Relaxed structures: Pnma Ca2SiO4(100) on F-43m GaSb(110)

3 cells of Ca2SiO4(100) on 4 of GaSb(110), with [01-1] along [1-10]; the film is strained by +4.6% and −1.7% in the plane and −1.4% along its normal. The learned potential PET-MAD placed the film on the substrate, for up to three pairs of terminations. DFT then relaxed up to 6 Å on each side of the interface, with the rest of the substrate held and the rest of the film rigid, and the same atoms of each slab alone.

The interface (48 Ca, 44 Ga, 96 O, 44 Sb and 24 Si atoms), relaxed in r2SCAN+rVV10:
256
Lattice="8.6404 0 0 0 12.2194 0 0 0 60.48" pbc="T T F"
Sb 2.155 1.736 7.827
Sb 6.475 1.736 7.827
Sb 2.155 7.846 7.827
Sb 6.475 7.846 7.827
Ga 4.313 0.458 8.607
Ga 8.633 0.458 8.607
Ga 4.313 6.568 8.607
Ga 8.633 6.568 8.607
Ga 2.165 3.026 10.165
Ga 6.485 3.026 10.165
Ga 2.165 9.136 10.165
Ga 6.485 9.136 10.165
Sb 0.003 4.568 10.293
Sb 4.323 4.568 10.293
Sb 0.003 10.677 10.293
Sb 4.323 10.677 10.293
Ga 0.003 0.015 12.435
Ga 4.323 0.015 12.435
Sb 2.163 1.552 12.4
Sb 6.483 1.552 12.4
Ga 0.003 6.124 12.435
Ga 4.323 6.124 12.435
Sb 2.163 7.662 12.4
Sb 6.483 7.662 12.4
Ga 2.16 3.055 14.581
Ga 6.48 3.055 14.581
Sb 0 4.582 14.581
Sb 4.32 4.582 14.581
Ga 2.16 9.165 14.581
Ga 6.48 9.165 14.581
Sb 0 10.692 14.581
Sb 4.32 10.692 14.581
Ga 0 0 16.741
Ga 4.32 0 16.741
Sb 2.16 1.527 16.741
Sb 6.48 1.527 16.741
Ga 0 6.11 16.741
Ga 4.32 6.11 16.741
Sb 2.16 7.637 16.741
Sb 6.48 7.637 16.741
Ga 2.16 3.055 18.902
Ga 6.48 3.055 18.902
Sb 0 4.582 18.902
Sb 4.32 4.582 18.902
Ga 2.16 9.165 18.902
Ga 6.48 9.165 18.902
Sb 0 10.692 18.902
Sb 4.32 10.692 18.902
Ga 0 0 21.062
Ga 4.32 0 21.062
Sb 2.16 1.527 21.062
Sb 6.48 1.527 21.062
Ga 0 6.11 21.062
Ga 4.32 6.11 21.062
Sb 2.16 7.637 21.062
Sb 6.48 7.637 21.062
Ga 2.16 3.055 23.222
Ga 6.48 3.055 23.222
Sb 0 4.582 23.222
Sb 4.32 4.582 23.222
Ga 2.16 9.165 23.222
Ga 6.48 9.165 23.222
Sb 0 10.692 23.222
Sb 4.32 10.692 23.222
Sb 6.474 7.596 25.333
Ga 0.031 0.039 25.37
Ga 4.281 0.012 25.352
Sb 6.46 1.519 25.363
Sb 2.173 1.605 25.43
Ga 0.015 6.105 25.376
Sb 2.163 7.646 25.412
Ga 4.301 6.073 25.472
Ga 6.337 3.086 27.48
Sb 8.594 4.514 27.515
Ga 6.494 9.107 27.466
Sb 4.319 10.61 27.465
Sb 8.638 10.688 27.523
Ga 2.134 9.097 27.648
Ga 2.235 3.12 27.65
Sb 4.325 4.766 27.832
Ga 4.419 0.438 29.044
Ga 8.619 0.452 29.244
Ga 8.57 6.521 29.177
Sb 2.245 1.616 29.875
Sb 6.479 1.875 29.86
Sb 6.516 8.033 29.855
Sb 2.098 7.782 29.979
Ga 4.403 6.471 30.215
O 4.36 5.806 32.043
Ca 2.689 3.905 32.112
Ca 8.55 8.347 32.285
Ca 5.681 12.127 32.312
O 0.684 3.263 32.645
O 6.525 7.389 32.637
O 3.601 11.49 32.606
O 1.272 9.992 32.671
O 7.104 1.567 32.756
Si 5.677 6.095 33.122
O 6.518 4.758 33.333
Si 2.752 10.272 33.309
Si 8.502 2.075 33.433
O 3.641 8.933 33.528
O 3.598 2.959 33.816
O 0.683 7.009 33.828
O 0.785 0.836 33.867
O 6.501 10.945 33.9
Ca 8.618 4.851 34.23
Ca 2.937 0.757 34.335
Ca 5.858 2.819 34.306
Ca 2.904 6.955 34.262
Ca 5.746 8.804 34.351
Ca 0.148 11 34.439
O 5.062 6.559 34.583
O 2.378 10.853 34.826
O 8.022 2.799 34.856
O 2.25 4.845 35.15
O 5.135 0.689 35.178
O 7.986 8.867 35.221
Si 3.184 3.528 35.336
Si 0.273 7.547 35.354
Si 6.05 11.58 35.381
O 2.479 2.274 36.112
O 4.619 3.767 36.09
O 8.173 6.281 36.077
O 1.713 7.795 36.098
O 5.317 10.323 36.134
O 7.451 11.872 36.169
Ca 0.151 1.677 36.637
Ca 5.859 5.722 36.636
Ca 3.02 9.816 36.676
Ca 4.452 1.663 37.346
Ca 1.572 5.736 37.346
Ca 7.333 9.81 37.346
O 6.772 2.191 37.943
O 0.3 3.71 37.948
O 3.892 6.264 37.943
O 6.061 7.783 37.948
O 1.012 10.338 37.943
O 3.18 11.856 37.948
Si 7.492 3.463 38.694
Si 4.612 7.536 38.694
Si 1.732 11.609 38.694
O 0.788 0.711 38.768
O 6.548 4.784 38.768
O 3.668 8.857 38.768
O 3.793 2.576 39.31
O 0.913 6.649 39.31
O 6.673 10.722 39.31
Ca 7.279 0.711 39.757
Ca 1.519 2.749 39.756
Ca 4.399 4.784 39.757
Ca 7.279 6.822 39.756
Ca 1.519 8.857 39.757
Ca 4.399 10.896 39.756
O 7.883 2.916 40.206
O 5.003 6.989 40.206
O 2.123 11.062 40.206
O 5.128 0.711 40.749
O 2.248 4.784 40.749
O 8.008 8.857 40.749
Si 4.184 2.032 40.824
Si 1.304 6.105 40.824
Si 7.064 10.178 40.824
O 2.736 1.787 41.57
O 4.905 3.305 41.571
O 8.497 5.86 41.57
O 2.025 7.378 41.571
O 5.617 9.934 41.57
O 7.785 11.452 41.571
Ca 7.225 3.833 42.171
Ca 4.345 7.907 42.171
Ca 1.465 11.98 42.171
Ca 2.907 3.836 42.856
Ca 0.027 7.909 42.856
Ca 5.788 11.982 42.856
O 7.057 1.786 43.457
O 0.586 3.304 43.455
O 4.177 5.86 43.457
O 6.346 7.378 43.455
O 1.297 9.933 43.457
O 3.466 11.451 43.455
Si 8.505 2.031 44.203
Si 5.625 6.104 44.203
Si 2.745 10.178 44.203
O 0.808 0.709 44.279
O 6.568 4.782 44.279
O 3.688 8.855 44.279
O 3.562 2.916 44.82
O 0.682 6.989 44.82
O 6.442 11.062 44.82
Ca 2.959 0.71 45.268
Ca 5.838 2.746 45.272
Ca 0.079 4.783 45.268
Ca 2.958 6.819 45.272
Ca 5.839 8.856 45.268
Ca 0.078 10.892 45.272
O 8.114 2.576 45.717
O 5.234 6.649 45.717
O 2.354 10.723 45.717
O 5.108 0.71 46.258
Si 3.172 3.462 46.334
O 2.228 4.783 46.258
Si 0.292 7.535 46.334
O 7.988 8.856 46.258
Si 6.052 11.608 46.334
O 2.452 2.19 47.084
O 4.621 3.708 47.078
O 8.212 6.263 47.084
O 1.741 7.782 47.078
O 5.332 10.336 47.084
O 7.501 11.855 47.078
Ca 0.135 1.664 47.681
Ca 5.895 5.737 47.681
Ca 3.015 9.81 47.681
Ca 4.441 1.668 48.379
Ca 1.56 5.742 48.379
Ca 7.321 9.815 48.379
O 6.761 2.227 48.892
O 0.263 3.742 48.896
O 3.881 6.3 48.892
O 6.023 7.815 48.896
O 1.001 10.373 48.892
O 3.143 11.888 48.896
Si 7.485 3.472 49.656
Si 4.605 7.546 49.656
Si 1.725 11.619 49.656
O 0.797 0.714 49.875
O 6.557 4.787 49.875
O 3.677 8.861 49.875
O 3.711 2.698 50.231
O 0.831 6.771 50.231
O 6.591 10.845 50.231
Ca 7.161 0.738 50.693
Ca 1.53 2.87 50.695
Ca 4.281 4.812 50.693
Ca 7.291 6.944 50.695
Ca 1.401 8.885 50.693
Ca 4.411 11.017 50.695
O 7.904 2.878 51.168
O 5.024 6.951 51.168
O 2.144 11.024 51.168
O 5.051 0.809 51.443
O 2.171 4.882 51.443
O 7.931 8.955 51.443
Si 4.136 2.101 51.737
Si 1.256 6.174 51.737
Si 7.016 10.247 51.737
O 2.694 1.723 52.425
O 4.97 3.337 52.425
O 8.454 5.796 52.425
O 2.09 7.41 52.425
O 5.574 9.869 52.425
O 7.85 11.483 52.425
Ca 1.246 0.077 52.647
Ca 7.006 4.15 52.647
Ca 4.126 8.223 52.647

The strained slab of Pnma Ca2SiO4(100) alone (48 Ca, 96 O and 24 Si atoms), relaxed in r2SCAN+rVV10:
168
Lattice="8.6404 0 0 0 12.2194 0 0 0 33.6" pbc="T T F"
Ca 5.556 0.101 6.695
Ca 2.676 4.175 6.694
Ca 8.436 8.248 6.696
O 7.006 1.742 6.891
O 0.646 3.353 6.891
O 4.127 5.814 6.892
O 6.406 7.427 6.892
O 1.247 9.887 6.893
O 3.526 11.499 6.892
Si 8.451 2.116 7.582
Si 5.571 6.19 7.583
Si 2.691 10.263 7.584
O 0.726 0.823 7.87
O 6.486 4.896 7.872
O 3.605 8.97 7.876
O 3.586 2.887 8.14
O 0.707 6.959 8.14
O 6.467 11.032 8.14
Ca 2.833 0.754 8.617
Ca 5.849 2.887 8.616
Ca 8.593 4.826 8.618
Ca 2.969 6.959 8.617
Ca 5.713 8.899 8.619
Ca 0.088 11.034 8.616
O 8.027 2.716 9.086
O 5.147 6.79 9.087
O 2.265 10.864 9.087
O 5.115 0.726 9.415
O 2.234 4.799 9.416
O 7.995 8.872 9.415
Si 3.163 3.485 9.65
Si 0.283 7.558 9.65
Si 6.043 11.632 9.649
O 2.435 2.24 10.415
O 4.579 3.758 10.414
O 8.195 6.313 10.415
O 1.699 7.831 10.415
O 5.315 10.387 10.415
O 7.459 11.905 10.414
Ca 0.115 1.687 10.942
Ca 5.876 5.759 10.942
Ca 2.995 9.833 10.941
Ca 4.447 1.68 11.636
Ca 1.567 5.753 11.636
Ca 7.327 9.826 11.636
O 6.766 2.208 12.233
O 0.294 3.726 12.239
O 3.886 6.281 12.233
O 6.055 7.8 12.239
O 1.006 10.354 12.233
O 3.174 11.873 12.239
Si 7.487 3.479 12.984
Si 4.606 7.553 12.984
Si 1.726 11.626 12.984
O 0.782 0.728 13.059
O 6.542 4.801 13.059
O 3.662 8.874 13.059
O 3.787 2.593 13.601
O 0.907 6.666 13.601
O 6.667 10.739 13.601
Ca 7.273 0.727 14.048
Ca 1.513 2.766 14.047
Ca 4.393 4.8 14.048
Ca 7.274 6.839 14.047
Ca 1.513 8.873 14.048
Ca 4.393 10.912 14.047
O 7.878 2.932 14.497
O 4.998 7.006 14.497
O 2.117 11.079 14.497
O 5.122 0.727 15.04
O 2.242 4.8 15.04
O 8.003 8.873 15.04
Si 4.178 2.048 15.114
Si 1.298 6.122 15.114
Si 7.058 10.195 15.114
O 2.731 1.804 15.861
O 4.899 3.322 15.861
O 8.491 5.877 15.861
O 2.019 7.395 15.861
O 5.611 9.95 15.861
O 7.78 11.468 15.861
Ca 7.219 3.85 16.461
Ca 4.339 7.923 16.461
Ca 1.459 11.996 16.461
Ca 2.901 3.852 17.147
Ca 0.021 7.925 17.147
Ca 5.782 11.998 17.147
O 7.051 1.803 17.747
O 0.58 3.321 17.745
O 4.171 5.876 17.747
O 6.34 7.394 17.745
O 1.291 9.949 17.747
O 3.46 11.467 17.745
Si 8.5 2.048 18.494
Si 5.619 6.121 18.494
Si 2.739 10.194 18.494
O 0.802 0.726 18.57
O 6.562 4.799 18.57
O 3.682 8.872 18.57
O 3.556 2.933 19.111
O 0.676 7.006 19.111
O 6.436 11.079 19.111
Ca 2.953 0.727 19.558
Ca 5.832 2.762 19.562
Ca 0.073 4.8 19.558
Ca 2.952 6.835 19.562
Ca 5.833 8.873 19.558
Ca 0.072 10.909 19.562
O 8.108 2.593 20.007
O 5.228 6.666 20.007
O 2.348 10.739 20.007
O 5.102 0.727 20.549
O 2.222 4.8 20.549
O 7.982 8.873 20.549
Si 3.166 3.478 20.624
Si 0.286 7.552 20.624
Si 6.046 11.625 20.624
O 2.446 2.206 21.374
O 4.615 3.725 21.369
O 8.206 6.279 21.374
O 1.735 7.798 21.369
O 5.326 10.353 21.374
O 7.495 11.871 21.369
Ca 0.129 1.681 21.972
Ca 5.889 5.754 21.972
Ca 3.009 9.827 21.972
Ca 4.435 1.685 22.67
Ca 1.554 5.758 22.67
Ca 7.315 9.831 22.67
O 6.755 2.243 23.183
O 0.257 3.759 23.186
O 3.875 6.316 23.183
O 6.018 7.832 23.186
O 0.995 10.389 23.183
O 3.137 11.905 23.186
Si 7.479 3.489 23.947
Si 4.599 7.562 23.947
Si 1.719 11.635 23.947
O 0.791 0.731 24.166
O 6.551 4.804 24.166
O 3.671 8.877 24.166
O 3.705 2.715 24.522
O 0.825 6.788 24.522
O 6.585 10.861 24.522
Ca 7.155 0.755 24.983
Ca 1.524 2.887 24.985
Ca 4.275 4.828 24.983
Ca 7.285 6.96 24.985
Ca 1.395 8.901 24.983
Ca 4.405 11.033 24.985
O 7.898 2.894 25.459
O 5.018 6.968 25.459
O 2.138 11.041 25.459
O 5.045 0.825 25.733
O 2.165 4.898 25.733
O 7.925 8.972 25.733
Si 4.13 2.118 26.028
Si 1.25 6.191 26.028
Si 7.01 10.264 26.028
O 2.688 1.74 26.716
O 4.964 3.353 26.716
O 8.448 5.813 26.716
O 2.084 7.427 26.716
O 5.568 9.886 26.716
O 7.845 11.5 26.716
Ca 1.24 0.093 26.938
Ca 7 4.167 26.938
Ca 4.12 8.24 26.938
